Relaxed structures: P42/mnm RuO2(101) on C2/c CaGa4O7(100)

2 cells of RuO2(101) on 1 of CaGa4O7(100), with [10-1] along [001]; the film is strained by +3.2% and +2.0% in the plane and −1.9% along its normal. The learned potential PET-MAD placed the film on the substrate, for up to three pairs of terminations. DFT then relaxed up to 6 Å on each side of the interface, with the rest of the substrate held and the rest of the film rigid, and the same atoms of each slab alone.

The interface (6 Ca, 24 Ga, 82 O and 20 Ru atoms), relaxed in r2SCAN+rVV10:
132
Lattice="5.6186 0 0 0 9.1174 0 0 0 43.2" pbc="T T F"
O 4.899 3.827 6.748
O 2.088 5.289 6.745
Ga 3.526 0.882 7.444
Ga 3.261 4.104 7.414
Ga 0.452 5.013 7.416
Ga 0.716 8.23 7.441
O 5.291 0.603 7.563
O 2.583 2.342 7.62
O 5.388 6.773 7.617
O 2.481 8.51 7.563
Ca 0.81 2.077 9.081
Ca 3.62 7.039 9.085
O 0.503 4.293 9.177
O 3.313 4.824 9.176
O 2.044 0.62 10.461
O 4.609 2.228 10.452
O 1.799 6.889 10.452
O 4.853 8.497 10.463
Ga 4.151 3.985 10.554
Ga 1.341 5.133 10.555
Ga 3.769 0.753 11.088
Ga 0.96 8.365 11.089
O 2.455 3.979 11.503
O 5.265 5.138 11.503
O 3.735 0.579 12.961
O 0.925 8.538 12.961
Ga 2.346 3.775 13.37
Ga 5.156 5.342 13.37
Ga 2.084 0.574 13.868
Ga 4.893 8.544 13.868
O 1.491 2.276 13.957
O 4.074 3.959 13.955
O 1.265 5.158 13.955
O 4.3 6.841 13.957
O 5.341 0.341 15.397
Ca 5.341 2.686 15.397
Ca 2.531 6.432 15.397
O 2.531 8.776 15.397
O 3.572 2.276 16.837
O 0.989 3.959 16.84
O 3.798 5.158 16.84
O 0.763 6.841 16.837
Ga 2.979 0.574 16.926
Ga 0.17 8.544 16.926
Ga 2.717 3.775 17.425
Ga 5.526 5.342 17.425
O 1.329 0.579 17.833
O 4.138 8.538 17.833
O 2.643 3.909 19.291
O 5.452 5.208 19.291
Ga 1.165 0.858 19.676
Ga 3.974 8.259 19.676
O 0.252 2.369 20.055
O 3.061 6.748 20.055
Ga 0.986 4.012 20.171
Ga 3.795 5.105 20.172
O 2.778 0.367 20.408
O 5.587 8.75 20.408
Ca 4.232 1.75 21.579
Ca 1.423 7.366 21.579
O 4.242 4.104 21.658
O 1.432 5.013 21.658
O 2.119 2.306 22.373
O 4.928 6.81 22.372
Ga 2.349 4.038 23.013
Ga 5.159 5.079 23.013
O 3.757 0.405 23.724
Ga 1.948 1.108 23.737
Ga 4.758 8.008 23.737
O 0.948 8.711 23.724
O 0.853 4.359 24.079
O 3.662 4.757 24.079
O 5.364 2.108 25.098
O 2.419 2.313 25.1
O 5.228 6.803 25.1
O 2.554 7.007 25.099
Ru 3.884 1.212 25.833
Ru 0.885 3.41 25.848
Ru 3.694 5.706 25.848
Ru 1.075 7.904 25.834
O 2.158 0.184 26.571
O 4.942 4.362 26.563
O 2.132 4.754 26.563
O 4.967 8.931 26.57
O 3.635 2.049 27.559
O 0.798 2.528 27.58
O 3.607 6.589 27.58
O 0.826 7.067 27.56
Ru 1.982 1.138 28.291
Ru 4.786 3.433 28.323
Ru 1.976 5.684 28.323
Ru 4.791 7.978 28.291
O 0.346 0.255 29.048
O 3.155 8.86 29.048
O 3.141 4.304 29.057
O 0.332 4.811 29.057
O 1.812 2.02 30.054
O 4.616 2.533 30.07
O 1.806 6.584 30.069
O 4.621 7.096 30.054
Ru 0.155 1.138 30.804
Ru 2.964 3.417 30.802
Ru 0.155 5.697 30.804
Ru 2.964 7.975 30.802
O 4.135 0.269 31.538
O 1.31 4.291 31.541
O 4.135 4.827 31.538
O 1.31 8.85 31.541
O 5.583 2.018 32.557
O 2.773 2.539 32.555
O 5.583 6.577 32.557
O 2.773 7.097 32.555
Ru 3.946 1.17 33.306
Ru 1.134 3.391 33.305
Ru 3.946 5.728 33.306
Ru 1.134 7.95 33.305
O 2.313 0.241 34.011
O 5.123 4.314 34.012
O 2.313 4.8 34.011
O 5.123 8.873 34.012
O 3.811 2.09 35.062
O 1 2.467 35.062
O 3.811 6.649 35.062
O 1 7.025 35.062
Ru 4.927 3.554 35.748
Ru 4.927 8.113 35.748
Ru 2.118 0.999 35.751
Ru 2.118 5.558 35.751
O 0.621 0.133 36.45
O 3.431 4.431 36.449
O 0.621 4.692 36.45
O 3.431 8.989 36.449

The strained slab of P42/mnm RuO2(101) alone (40 O and 20 Ru atoms), relaxed in r2SCAN+rVV10:
60
Lattice="5.6186 0 0 0 9.1174 0 0 0 25.6" pbc="T T F"
O 5.449 2.14 7.158
O 2.64 2.417 7.159
O 5.449 6.698 7.158
O 2.64 6.975 7.159
Ru 3.947 1.285 7.862
Ru 1.138 3.27 7.863
Ru 3.947 5.844 7.862
Ru 1.138 7.829 7.863
O 2.243 0.194 8.55
O 5.052 4.362 8.549
O 2.243 4.752 8.55
O 5.052 8.921 8.549
O 3.705 2.041 9.597
O 0.895 2.514 9.597
O 3.705 6.6 9.597
O 0.895 7.072 9.597
Ru 2.076 1.117 10.301
Ru 4.885 3.439 10.301
Ru 2.076 5.676 10.301
Ru 4.885 7.998 10.301
O 0.426 0.256 11.05
O 3.235 4.298 11.05
O 0.426 4.815 11.05
O 3.235 8.857 11.05
O 1.903 2.018 12.063
O 4.712 2.539 12.064
O 1.903 6.577 12.063
O 4.712 7.097 12.064
Ru 0.245 1.137 12.805
Ru 3.054 3.416 12.803
Ru 0.245 5.696 12.805
Ru 3.054 7.975 12.803
O 4.225 0.268 13.538
O 1.4 4.291 13.542
O 4.225 4.827 13.538
O 1.4 8.849 13.542
O 0.054 2.018 14.558
O 2.863 2.538 14.555
O 0.054 6.576 14.558
O 2.863 7.096 14.555
Ru 4.036 1.169 15.306
Ru 1.224 3.39 15.305
Ru 4.036 5.728 15.306
Ru 1.224 7.949 15.305
O 2.403 0.241 16.011
O 5.213 4.314 16.012
O 2.403 4.799 16.011
O 5.213 8.872 16.012
O 3.901 2.089 17.062
O 1.09 2.466 17.063
O 3.901 6.648 17.062
O 1.09 7.025 17.063
Ru 5.017 3.554 17.749
Ru 5.017 8.112 17.749
Ru 2.208 0.998 17.751
Ru 2.208 5.557 17.751
O 0.711 0.132 18.45
O 3.521 4.43 18.449
O 0.711 4.691 18.45
O 3.521 8.989 18.449

The interface (6 Ca, 24 Ga, 82 O and 20 Ru atoms), relaxed in r2SCAN+rVV10:
132
Lattice="5.6186 0 0 0 9.1174 0 0 0 43.2" pbc="T T F"
O 0.359 2.425 6.601
O 3.305 3.755 6.83
O 3.194 6.719 6.834
O 0.503 5.357 6.902
Ga 5.423 0.906 7.136
Ga 5.05 3.954 7.112
Ga 2.259 5.162 7.145
Ga 2.644 8.156 7.59
O 3.706 0.561 7.676
O 0.818 8.608 7.657
O 4.979 3.868 9.126
O 2.172 5.159 9.136
Ga 3.534 0.886 9.535
Ga 0.611 8.246 9.51
O 2.492 8.408 9.708
Ga 0.511 5.066 9.93
Ga 3.33 4.003 9.958
O 5.244 0.56 10.107
O 2.678 2.291 10.197
O 5.484 6.773 10.175
Ca 0.849 1.873 11.537
O 0.849 4.217 11.537
O 3.658 4.9 11.537
Ca 3.658 7.244 11.537
O 2.116 0.599 12.979
O 4.699 2.282 12.977
O 1.89 6.835 12.977
O 4.925 8.518 12.979
Ga 4.106 3.985 13.066
Ga 1.296 5.132 13.066
Ga 3.844 0.783 13.564
Ga 1.034 8.334 13.564
O 2.455 3.979 13.973
O 5.265 5.138 13.973
O 3.735 0.579 15.431
O 0.925 8.538 15.431
Ga 2.346 3.775 15.839
Ga 5.156 5.342 15.839
Ga 2.084 0.574 16.337
Ga 4.893 8.544 16.337
O 1.491 2.276 16.427
O 4.074 3.959 16.424
O 1.265 5.158 16.424
O 4.3 6.841 16.427
O 5.341 0.341 17.866
Ca 5.341 2.686 17.866
Ca 2.531 6.432 17.866
O 2.531 8.776 17.866
Ga 2.967 0.628 19.338
O 3.531 2.319 19.291
O 0.722 6.799 19.291
Ga 0.158 8.49 19.338
O 0.99 3.96 19.424
O 3.799 5.158 19.424
Ga 2.714 3.791 20.048
Ga 5.524 5.327 20.048
O 1.339 0.467 20.264
O 4.149 8.651 20.264
O 2.765 3.7 21.93
O 5.573 5.418 21.93
Ga 1.041 0.853 22.036
Ga 3.851 8.265 22.035
O 0.288 2.447 22.253
O 3.097 6.671 22.253
O 2.581 0.277 22.842
O 5.39 8.841 22.842
Ga 0.833 4.047 22.914
Ga 3.643 5.071 22.913
Ca 4.042 1.976 23.38
Ca 1.235 7.144 23.383
O 4.779 4.171 24.056
O 1.971 4.947 24.056
O 0.12 2.034 25.25
O 2.929 7.083 25.251
O 2.963 2.42 25.351
O 0.154 6.697 25.351
Ru 1.644 1.27 26.02
Ru 4.542 3.394 25.96
Ru 1.732 5.722 25.96
Ru 4.454 7.846 26.021
O 3.459 0.189 26.712
O 0.547 4.305 26.666
O 3.356 4.811 26.666
O 0.65 8.928 26.711
O 1.893 2.04 27.748
O 4.687 2.559 27.719
O 1.877 6.557 27.719
O 4.703 7.077 27.748
Ru 3.555 1.135 28.432
Ru 0.712 3.438 28.448
Ru 3.521 5.678 28.448
Ru 0.746 7.981 28.432
O 5.19 0.272 29.178
O 2.376 4.295 29.187
O 5.186 4.821 29.187
O 2.381 8.844 29.178
O 3.708 2.014 30.198
O 0.892 2.545 30.208
O 3.701 6.572 30.208
O 0.898 7.103 30.198
Ru 5.366 1.138 30.941
Ru 2.557 3.417 30.939
Ru 5.366 5.697 30.941
Ru 2.557 7.976 30.939
O 1.387 0.269 31.674
O 4.211 4.292 31.678
O 1.387 4.828 31.674
O 4.211 8.85 31.678
O 5.557 2.019 32.694
O 2.748 2.539 32.691
O 5.557 6.577 32.694
O 2.748 7.098 32.691
Ru 1.575 1.17 33.443
Ru 4.387 3.391 33.442
Ru 1.575 5.729 33.443
Ru 4.387 7.95 33.442
O 3.208 0.242 34.147
O 0.398 4.314 34.148
O 3.208 4.8 34.147
O 0.398 8.873 34.148
O 1.71 2.09 35.198
O 4.521 2.467 35.199
O 1.71 6.649 35.198
O 4.521 7.026 35.199
Ru 3.403 0.999 35.887
Ru 0.594 3.554 35.885
Ru 3.403 5.558 35.887
Ru 0.594 8.113 35.885
O 4.9 0.133 36.586
O 2.091 4.431 36.585
O 4.9 4.692 36.586
O 2.091 8.99 36.585

The interface (6 Ca, 24 Ga, 82 O and 20 Ru atoms), relaxed in r2SCAN+rVV10:
132
Lattice="5.6186 0 0 0 9.1174 0 0 0 43.2" pbc="T T F"
O 3.835 8.903 6.542
Ca 4.753 6.83 7.1
O 3.678 4.707 7.274
O 0.182 2.348 7.425
Ga 4.892 0.861 7.629
O 0.648 5.308 7.593
Ga 2.456 8.761 7.839
Ga 5.137 3.899 8.012
Ga 2.317 5.393 8.234
O 0.604 8.671 8.301
O 2.942 7.108 8.386
O 3.365 1.004 8.752
O 4.898 3.959 9.928
O 2.071 4.842 9.986
Ga 0.663 8.317 10.28
Ga 3.474 0.793 10.575
O 5.458 6.786 10.828
Ga 3.323 3.913 10.942
Ga 0.449 5.078 10.872
O 5.229 0.526 10.989
O 2.338 8.521 10.993
O 2.788 2.259 11.362
Ca 0.849 1.873 12.442
O 0.849 4.217 12.442
O 3.658 4.9 12.442
Ca 3.658 7.244 12.442
O 2.116 0.599 13.884
O 4.699 2.282 13.882
O 1.89 6.835 13.882
O 4.925 8.518 13.884
Ga 4.106 3.985 13.971
Ga 1.296 5.132 13.971
Ga 3.844 0.783 14.469
Ga 1.034 8.334 14.469
O 2.455 3.979 14.877
O 5.265 5.138 14.877
O 3.735 0.579 16.335
O 0.925 8.538 16.335
Ga 2.346 3.775 16.744
Ga 5.156 5.342 16.744
Ga 2.084 0.574 17.242
Ga 4.893 8.544 17.242
O 1.491 2.276 17.331
O 4.074 3.959 17.329
O 1.265 5.158 17.329
O 4.3 6.841 17.331
O 5.341 0.341 18.771
Ca 5.341 2.686 18.771
Ca 2.531 6.432 18.771
O 2.531 8.776 18.771
O 3.464 2.373 19.916
O 0.989 4.132 20.099
Ga 2.896 0.7 20.222
O 3.776 5.215 20.218
Ga 0.057 8.702 20.445
O 0.751 6.973 20.551
Ga 2.684 3.791 20.696
Ga 5.463 5.369 20.834
O 1.272 0.886 21.13
O 4.034 8.89 21.295
O 2.786 3.708 22.543
O 0.04 4.897 22.697
O 3.762 6.698 22.875
Ca 1.531 6.807 22.864
Ga 1.212 0.93 23.033
O 0.287 8.514 23.095
Ga 4.115 8.474 23.229
Ga 3.932 4.942 23.535
Ga 1.253 3.779 23.646
O 0.197 2.228 23.773
O 2.812 0.562 23.861
O 2.217 5.368 24.401
O 4.277 3.995 25.231
O 4.256 8.28 25.301
O 1.43 7.894 25.415
O 1.473 3.397 25.514
Ru 2.673 0.071 25.935
Ru 5.464 2.523 25.983
Ru 5.529 7.107 26.117
Ru 2.652 4.775 26.2
O 0.951 1.067 26.669
O 3.763 1.566 26.655
O 0.982 5.668 26.844
O 3.812 6.146 26.783
O 5.249 3.285 27.76
O 5.249 7.927 27.818
O 2.478 8.46 27.757
O 2.492 3.841 27.877
Ru 0.82 0.203 28.482
Ru 3.621 2.405 28.492
Ru 0.787 4.702 28.537
Ru 3.604 7.034 28.524
O 4.774 1.034 29.241
O 1.959 1.572 29.236
O 4.756 5.602 29.253
O 1.955 6.137 29.257
O 3.455 3.301 30.276
O 0.62 3.836 30.278
O 3.428 7.894 30.288
O 0.638 8.415 30.261
Ru 4.588 0.165 31.006
Ru 1.779 2.445 31.008
Ru 4.588 4.724 31.006
Ru 1.779 7.004 31.008
O 2.934 1.04 31.745
O 0.141 1.576 31.741
O 2.934 5.598 31.745
O 0.141 6.134 31.741
O 1.589 3.325 32.761
O 4.397 3.845 32.758
O 1.589 7.884 32.761
O 4.397 8.404 32.758
Ru 2.759 0.139 33.509
Ru 5.57 2.477 33.51
Ru 2.759 4.698 33.509
Ru 5.57 7.035 33.51
O 1.129 1.062 34.215
O 3.938 1.548 34.214
O 1.129 5.621 34.215
O 3.938 6.107 34.214
O 5.436 3.397 35.265
O 2.624 3.774 35.266
O 5.436 7.956 35.265
O 2.624 8.332 35.266
Ru 0.933 0.302 35.952
Ru 3.742 2.306 35.954
Ru 0.933 4.861 35.952
Ru 3.742 6.865 35.954
O 5.055 1.179 36.652
O 2.246 1.44 36.653
O 5.055 5.738 36.652
O 2.246 5.999 36.653
